Relaxed structures: Fm-3m Al(110) on Pbam PbZrO3(100)

9 cells of Al(110) on 1 of PbZrO3(100), with [1-1-4] along [001]; the film is strained by −1.1% and −2.9% in the plane and +2.3% along its normal. The learned potential PET-MAD placed the film on the substrate, for up to three pairs of terminations. DFT then relaxed up to 6 Å on each side of the interface, with the rest of the substrate held and the rest of the film rigid, and the same atoms of each slab alone.

The interface (Al81O84Pb28Zr28), relaxed in r2SCAN+rVV10:
221
Lattice="8.193 0 0 0 11.8044 0 0 0 48" pbc="T T F"
O 0.007 1.377 6.654
O 4.104 1.502 6.71
Zr 2.041 1.475 7.247
Zr 6.163 1.473 7.247
Pb 8.182 10.057 7.332
Pb 4.089 4.586 7.521
O 2.058 3.02 8.359
O 6.141 3.011 8.367
O 6.246 11.742 8.444
O 1.964 11.758 8.459
O 1.409 8.964 8.633
O 6.775 8.955 8.634
O 2.587 5.87 8.65
O 5.597 5.867 8.651
Pb 8.192 7.52 9.733
Pb 4.096 7.162 9.798
O 4.095 3.99 9.997
Zr 1.996 4.463 10.035
Zr 6.194 4.461 10.034
O 8.192 4.584 9.992
Zr 2.071 10.354 10.007
Zr 6.12 10.352 10.009
O 4.096 9.983 10.128
Pb 8.191 1.55 10.276
Pb 4.093 1.709 10.345
O 0 10.818 10.419
O 1.896 2.721 11.264
O 6.296 2.724 11.269
O 2.292 5.879 11.52
O 5.897 5.881 11.518
O 1.703 8.872 11.536
O 6.491 8.872 11.535
O 2.407 11.7 11.581
O 5.786 11.702 11.577
O 0 1.11 12.656
Pb 0 10.284 12.711
Pb 4.096 10.354 12.668
O 4.096 1.858 12.798
Zr 2.051 7.371 12.9
Zr 6.142 7.371 12.9
Zr 2.051 1.469 13
Zr 6.142 1.469 13
O 4.096 7.76 13.101
Pb 0 4.382 13.189
Pb 4.096 4.452 13.231
O 0 7.013 13.244
O 1.786 3.086 14.238
O 6.407 3.086 14.238
O 2.232 0 14.42
O 5.961 0 14.42
O 2.439 5.902 14.42
O 5.754 5.902 14.42
O 1.786 8.718 14.602
O 6.407 8.718 14.602
O 0 4.792 15.596
Pb 4.096 7.352 15.609
O 4.096 4.045 15.739
Pb 0 7.422 15.651
Zr 2.051 10.335 15.84
Zr 6.142 10.335 15.84
Zr 2.051 4.433 15.94
Zr 6.142 4.433 15.94
O 4.096 9.947 16.042
Pb 0 1.52 16.129
Pb 4.096 1.45 16.172
O 0 10.694 16.184
O 1.786 2.816 17.179
O 6.407 2.816 17.179
O 2.439 0 17.36
O 5.754 0 17.36
O 2.232 5.902 17.36
O 5.961 5.902 17.36
O 1.786 8.989 17.542
O 6.407 8.989 17.542
O 0 1.11 18.536
Pb 4.096 10.354 18.549
Pb 0 10.284 18.592
O 4.096 1.858 18.679
Zr 2.051 7.371 18.78
Zr 6.142 7.371 18.78
Zr 2.051 1.469 18.88
Zr 6.142 1.469 18.88
O 4.096 7.76 18.982
Pb 0 4.382 19.069
Pb 4.096 4.452 19.112
O 0 7.013 19.125
O 1.786 3.086 20.119
O 6.407 3.086 20.119
O 2.232 0 20.3
O 5.961 0 20.3
O 2.439 5.902 20.3
O 5.754 5.902 20.3
O 1.786 8.718 20.482
O 6.407 8.718 20.482
O 0 4.792 21.476
Pb 0 7.422 21.532
Pb 4.096 7.352 21.489
O 4.096 4.045 21.619
Zr 2.051 10.335 21.721
Zr 6.142 10.335 21.721
Zr 2.051 4.433 21.821
Zr 6.142 4.433 21.821
O 4.096 9.947 21.922
Pb 4.064 1.34 22.011
Pb 0.009 1.446 22.056
O 0.003 10.636 22.067
O 2.352 0.126 23.134
O 5.783 0.12 23.118
O 6.516 2.93 23.183
O 1.659 2.96 23.236
O 2.225 5.93 23.214
O 5.988 5.917 23.223
O 1.907 9.115 23.499
O 6.336 9.11 23.463
O 8.171 0.976 24.32
O 4.125 7.759 24.448
Pb 4.082 10.053 24.366
Pb 0.028 10.245 24.436
O 4.062 1.798 24.637
Zr 6.1 1.458 24.713
Zr 2.062 7.331 24.698
Zr 6.211 7.368 24.659
Zr 2.025 1.463 24.775
Pb 0.001 4.269 24.835
Pb 4.194 4.612 24.906
O 0.036 7.366 24.85
O 6.624 2.983 25.973
O 1.31 2.835 26.11
O 2.71 5.95 26.082
O 5.641 5.962 26.062
O 6.296 0.036 26.25
O 1.967 11.726 26.206
O 5.901 8.829 26.343
O 2.372 8.779 26.43
Pb 4.187 7.081 27.326
Zr 6.183 10.351 27.432
Zr 2.097 10.332 27.49
Pb 7.939 2.234 27.632
O 0.014 9.986 28.066
O 4.163 10.639 28.106
Al 8.117 9.571 29.812
Al 5.317 1.79 29.943
Al 6.28 4.367 29.897
Al 4.29 10.996 29.855
Al 0.883 0.498 30.007
Al 1.697 3.135 29.983
Al 2.537 5.69 30.026
Al 7.155 6.958 29.952
Al 3.383 8.27 30.098
Al 5.753 8.995 31.176
Al 6.699 11.564 31.174
Al 2.102 10.29 31.347
Al 3.082 1.131 31.388
Al 7.605 2.413 31.379
Al 3.978 3.744 31.369
Al 0.296 5.039 31.428
Al 4.864 6.338 31.366
Al 1.159 7.667 31.417
Al 0.766 0.441 32.824
Al 5.343 1.732 32.811
Al 1.691 3.076 32.847
Al 6.218 4.381 32.829
Al 7.098 7.039 32.826
Al 7.994 9.65 32.807
Al 4.434 10.919 32.794
Al 2.582 5.703 32.861
Al 3.489 8.33 32.857
Al 3.037 1.099 34.267
Al 7.585 2.416 34.266
Al 3.952 3.721 34.264
Al 0.3 5.047 34.271
Al 4.86 6.354 34.272
Al 1.207 7.673 34.277
Al 5.76 8.974 34.275
Al 2.123 10.296 34.271
Al 6.675 11.604 34.263
Al 0.759 0.452 35.714
Al 5.31 1.763 35.714
Al 1.669 3.075 35.714
Al 6.221 4.387 35.714
Al 2.579 5.698 35.714
Al 7.131 7.01 35.714
Al 3.49 8.321 35.714
Al 8.041 9.633 35.714
Al 4.4 10.945 35.714
Al 3.033 1.107 37.173
Al 7.585 2.418 37.173
Al 3.944 3.73 37.173
Al 0.302 5.042 37.173
Al 4.854 6.353 37.173
Al 1.213 7.665 37.173
Al 5.764 8.976 37.173
Al 2.123 10.288 37.173
Al 6.675 11.6 37.173
Al 0.761 0.449 38.583
Al 5.312 1.76 38.583
Al 1.671 3.072 38.583
Al 6.223 4.383 38.583
Al 2.581 5.695 38.583
Al 7.133 7.007 38.583
Al 3.492 8.318 38.583
Al 8.043 9.63 38.583
Al 4.402 10.941 38.583
Al 3.035 1.1 40.057
Al 7.587 2.412 40.057
Al 3.946 3.723 40.057
Al 0.304 5.035 40.057
Al 4.856 6.347 40.057
Al 1.215 7.658 40.057
Al 5.766 8.97 40.057
Al 2.125 10.281 40.057
Al 6.677 11.593 40.057
Al 0.759 0.444 41.434
Al 5.311 1.755 41.434
Al 1.669 3.067 41.434
Al 6.221 4.378 41.434
Al 2.58 5.69 41.434
Al 7.131 7.002 41.434
Al 3.49 8.313 41.434
Al 8.041 9.625 41.434
Al 4.4 10.936 41.434

The strained slab of Fm-3m Al(110) alone (Al81), relaxed in r2SCAN+rVV10:
81
Lattice="8.193 0 0 0 11.8044 0 0 0 25.6" pbc="T T F"
Al 0.771 0.451 7.082
Al 5.322 1.763 7.082
Al 1.681 3.074 7.082
Al 6.233 4.386 7.082
Al 2.591 5.698 7.082
Al 7.143 7.009 7.082
Al 3.502 8.321 7.082
Al 8.053 9.632 7.082
Al 4.412 10.944 7.082
Al 3.047 1.108 8.461
Al 7.599 2.42 8.461
Al 3.957 3.731 8.461
Al 0.316 5.043 8.461
Al 4.868 6.354 8.461
Al 1.226 7.666 8.461
Al 5.778 8.978 8.461
Al 2.137 10.289 8.461
Al 6.688 11.601 8.461
Al 0.772 0.456 9.935
Al 5.324 1.768 9.935
Al 1.682 3.079 9.935
Al 6.234 4.391 9.935
Al 2.592 5.703 9.935
Al 7.144 7.014 9.935
Al 3.503 8.326 9.935
Al 8.055 9.637 9.935
Al 4.413 10.949 9.935
Al 3.047 1.113 11.347
Al 7.599 2.425 11.347
Al 3.957 3.737 11.347
Al 0.316 5.048 11.347
Al 4.868 6.36 11.347
Al 1.226 7.671 11.347
Al 5.778 8.983 11.347
Al 2.137 10.295 11.347
Al 6.688 11.606 11.347
Al 0.771 0.459 12.798
Al 5.323 1.77 12.798
Al 1.682 3.082 12.798
Al 6.233 4.393 12.798
Al 2.592 5.705 12.798
Al 7.144 7.017 12.798
Al 3.502 8.328 12.798
Al 8.054 9.64 12.798
Al 4.413 10.951 12.798
Al 3.046 1.114 14.258
Al 7.598 2.425 14.258
Al 3.956 3.737 14.258
Al 0.315 5.048 14.258
Al 4.867 6.36 14.258
Al 1.226 7.672 14.258
Al 5.777 8.983 14.258
Al 2.136 10.295 14.258
Al 6.687 11.606 14.258
Al 0.773 0.456 15.667
Al 5.325 1.767 15.667
Al 1.684 3.079 15.667
Al 6.235 4.39 15.667
Al 2.594 5.702 15.667
Al 7.146 7.013 15.667
Al 3.504 8.325 15.667
Al 8.056 9.637 15.667
Al 4.415 10.948 15.667
Al 3.048 1.107 17.141
Al 7.6 2.419 17.141
Al 3.958 3.73 17.141
Al 0.317 5.042 17.141
Al 4.869 6.353 17.141
Al 1.228 7.665 17.141
Al 5.779 8.977 17.141
Al 2.138 10.288 17.141
Al 6.689 11.6 17.141
Al 0.772 0.45 18.518
Al 5.323 1.762 18.518
Al 1.682 3.074 18.518
Al 6.234 4.385 18.518
Al 2.592 5.697 18.518
Al 7.144 7.008 18.518
Al 3.503 8.32 18.518
Al 8.054 9.632 18.518
Al 4.413 10.943 18.518

The interface (Al81O84Pb28Zr28), relaxed in r2SCAN+rVV10:
221
Lattice="8.193 0 0 0 11.8044 0 0 0 48" pbc="T T F"
O 0.011 1.425 6.657
O 4.096 1.377 6.72
Zr 2.069 1.296 7.272
Zr 6.126 1.264 7.26
Pb 8.155 4.048 7.415
Pb 4.178 4.566 7.475
Pb 8.129 7.485 8.121
O 6.296 2.93 8.238
O 1.898 2.95 8.284
O 5.842 5.673 8.437
O 2.515 5.718 8.458
O 2.061 11.709 8.548
O 6.102 11.785 8.635
O 6.601 8.797 8.741
O 1.728 8.575 8.966
O 0.02 4.567 9.634
Pb 3.655 7.378 9.608
O 4.118 3.993 9.855
Zr 6.157 10.19 10.021
Zr 1.995 10.26 10.041
Zr 2.071 4.438 10.081
Zr 6.132 4.52 10.108
O 4.073 9.98 10.195
Pb 4.146 1.39 10.397
Pb 8.167 1.464 10.356
O 8.188 10.736 10.467
O 6.383 2.796 11.301
O 1.809 2.853 11.353
O 2.296 5.982 11.395
O 2.432 0.032 11.511
O 5.747 0.02 11.527
O 5.976 5.851 11.567
O 1.865 9.049 11.803
O 6.354 9.026 11.769
O 0 1.11 12.694
Pb 0 10.284 12.749
Pb 4.096 10.354 12.707
O 4.096 1.858 12.837
Zr 2.051 7.371 12.938
Zr 6.142 7.371 12.938
Zr 2.051 1.469 13.038
Zr 6.142 1.469 13.038
O 4.096 7.76 13.14
Pb 0 4.382 13.227
Pb 4.096 4.452 13.27
O 0 7.013 13.282
O 1.786 3.086 14.277
O 6.407 3.086 14.277
O 2.232 0 14.458
O 5.961 0 14.458
O 2.439 5.902 14.458
O 5.754 5.902 14.458
O 1.786 8.718 14.64
O 6.407 8.718 14.64
O 0 4.792 15.634
Pb 4.096 7.352 15.647
Pb 0 7.422 15.69
O 4.096 4.045 15.777
Zr 2.051 10.335 15.878
Zr 6.142 10.335 15.878
Zr 2.051 4.433 15.978
Zr 6.142 4.433 15.978
O 4.096 9.947 16.08
Pb 0 1.52 16.167
Pb 4.096 1.45 16.21
O 0 10.694 16.223
O 1.786 2.816 17.217
O 6.407 2.816 17.217
O 2.439 0 17.399
O 5.754 0 17.399
O 2.232 5.902 17.399
O 5.961 5.902 17.399
O 1.786 8.989 17.58
O 6.407 8.989 17.58
O 0 1.11 18.575
Pb 0 10.284 18.63
Pb 4.096 10.354 18.587
O 4.096 1.858 18.717
Zr 2.051 7.371 18.819
Zr 6.142 7.371 18.819
Zr 2.051 1.469 18.919
Zr 6.142 1.469 18.919
O 4.096 7.76 19.02
Pb 0 4.382 19.107
Pb 4.096 4.452 19.15
O 0 7.013 19.163
O 1.786 3.086 20.157
O 6.407 3.086 20.157
O 2.232 0 20.339
O 5.961 0 20.339
O 2.439 5.902 20.339
O 5.754 5.902 20.339
O 1.786 8.718 20.52
O 6.407 8.718 20.52
O 0 4.792 21.515
Pb 4.096 7.352 21.527
Pb 0 7.422 21.57
O 4.096 4.045 21.657
Zr 2.051 10.335 21.759
Zr 6.142 10.335 21.759
Zr 2.051 4.433 21.859
Zr 6.142 4.433 21.859
O 4.096 9.947 21.96
Pb 4.046 1.426 22.102
Pb 8.147 1.517 22.087
O 0.004 10.605 22.115
O 1.769 2.782 23.032
O 2.422 0.005 23.245
O 5.751 0.034 23.223
O 6.508 2.919 23.203
O 5.988 5.979 23.212
O 2.32 5.809 23.408
O 1.907 8.999 23.488
O 6.339 9.061 23.519
O 8.168 1.053 24.429
Pb 4.115 10.359 24.387
O 4.056 1.862 24.533
Pb 0.001 10.239 24.467
Zr 6.147 7.343 24.646
Zr 2.076 7.359 24.728
Zr 1.982 1.474 24.787
Zr 6.088 1.519 24.853
O 0.033 7.303 24.941
O 4.152 7.789 25.01
Pb 7.921 4.241 25.205
Pb 3.587 4.338 25.241
O 1.761 3.16 25.84
O 6.51 2.909 26.141
O 5.873 11.714 26.163
O 2.277 11.784 26.189
O 2.456 6.083 26.34
O 6.102 6.142 26.352
O 1.785 8.842 26.486
O 6.474 8.859 26.546
Pb 4.232 7.125 27.324
Pb 8.067 7.098 27.338
Zr 2.004 10.433 27.493
Zr 6.146 10.45 27.552
O 4.062 10.087 28.087
O 8.191 10.942 28.074
Al 0.06 11.421 29.803
Al 4.743 0.911 29.922
Al 1.003 2.219 29.911
Al 5.572 3.478 29.905
Al 1.887 4.796 29.93
Al 3.868 9.958 29.875
Al 6.427 6.029 30.03
Al 7.29 8.619 30.044
Al 2.756 7.383 30.057
Al 2.411 0.17 31.117
Al 1.44 9.423 31.202
Al 6.962 1.517 31.344
Al 3.282 2.816 31.32
Al 6.046 10.698 31.29
Al 7.827 4.115 31.376
Al 4.161 5.408 31.374
Al 0.519 6.727 31.407
Al 5.05 8.033 31.407
Al 4.641 0.84 32.769
Al 1.037 2.124 32.782
Al 5.551 3.461 32.813
Al 1.907 4.772 32.813
Al 6.442 6.079 32.846
Al 2.781 7.43 32.832
Al 7.371 8.727 32.815
Al 3.698 10.057 32.771
Al 0.141 11.334 32.769
Al 2.372 0.198 34.24
Al 6.918 1.494 34.227
Al 3.273 2.803 34.232
Al 7.826 4.111 34.24
Al 4.178 5.436 34.242
Al 5.092 8.071 34.246
Al 1.452 9.376 34.246
Al 6.005 10.688 34.227
Al 0.541 6.749 34.253
Al 4.639 0.846 35.685
Al 0.998 2.158 35.685
Al 5.55 3.469 35.685
Al 1.909 4.781 35.685
Al 6.46 6.092 35.685
Al 2.819 7.404 35.685
Al 7.37 8.716 35.685
Al 3.729 10.027 35.685
Al 0.088 11.339 35.685
Al 2.363 0.189 37.145
Al 6.914 1.501 37.145
Al 3.273 2.813 37.145
Al 7.825 4.124 37.145
Al 4.183 5.436 37.145
Al 0.542 6.747 37.145
Al 5.094 8.059 37.145
Al 1.452 9.371 37.145
Al 6.004 10.682 37.145
Al 4.641 0.843 38.555
Al 1 2.155 38.555
Al 5.552 3.466 38.555
Al 1.911 4.778 38.555
Al 6.462 6.089 38.555
Al 2.821 7.401 38.555
Al 7.372 8.713 38.555
Al 3.731 10.024 38.555
Al 0.09 11.336 38.555
Al 2.365 0.183 40.029
Al 6.916 1.494 40.029
Al 3.275 2.806 40.029
Al 7.827 4.118 40.029
Al 4.185 5.429 40.029
Al 0.544 6.741 40.029
Al 5.096 8.052 40.029
Al 1.454 9.364 40.029
Al 6.006 10.676 40.029
Al 4.64 0.838 41.406
Al 0.998 2.149 41.406
Al 5.55 3.461 41.406
Al 1.909 4.773 41.406
Al 6.46 6.084 41.406
Al 2.819 7.396 41.406
Al 7.371 8.707 41.406
Al 3.729 10.019 41.406
Al 0.088 11.331 41.406
